Relaxed crystal structures

Cu2FeRh3O7 (R3m), relaxed in HSE06:
{"group": "R3m", "cell": {"a": 3.145, "c": 51.781}, "sites": [["Fe", "3a", 0, 0, 0], ["Cu", "3a", 0, 0, 0.7793], ["Cu", "3a", 0, 0, 0.554], ["Rh", "3a", 0, 0, 0.392], ["Rh", "3a", 0, 0, 0.1667], ["Rh", "3a", 0, 0, 0.2746], ["O", "3a", 0, 0, 0.3333], ["O", "3a", 0, 0, 0.04], ["O", "3a", 0, 0, 0.7438], ["O", "3a", 0, 0, 0.8149], ["O", "3a", 0, 0, 0.5185], ["O", "3a", 0, 0, 0.5895], ["O", "3a", 0, 0, 0.96]]}

CaCu3Re4O12 (Im-3), relaxed in r2SCAN+U:
{"group": "Im-3", "cell": {"a": 7.523}, "sites": [["Ca", "2a", 0, 0, 0], ["Cu", "6b", 0, 0.5, 0.5], ["Re", "8c", 0.25, 0.25, 0.25], ["O", "24g", 0, 0.1804, 0.3023]]}

Cu3FeRh4O9 (C2/m), relaxed in r2SCAN+U:
{"group": "C2/m", "cell": {"a": 5.3, "b": 9.182, "c": 16.151, "beta": 96.29}, "sites": [["Fe", "2a", 0, 0, 0], ["Fe", "2d", 0, 0.5, 0.5], ["Rh", "4h", 0, 0.1666, 0.5], ["Rh", "4i", 0.7119, 0, 0.1422], ["Rh", "8j", 0.715, 0.3323, 0.1422], ["Cu", "4i", 0.099, 0, 0.3208], ["Cu", "8j", 0.1108, 0.3297, 0.3213], ["O", "4i", 0.3442, 0, 0.077], ["O", "8j", 0.3662, 0.3406, 0.0771], ["O", "4i", 0.0676, 0, 0.2052], ["O", "8j", 0.0691, 0.333, 0.2065], ["O", "4i", 0.1465, 0, 0.436], ["O", "8j", 0.1447, 0.3339, 0.4363]]}
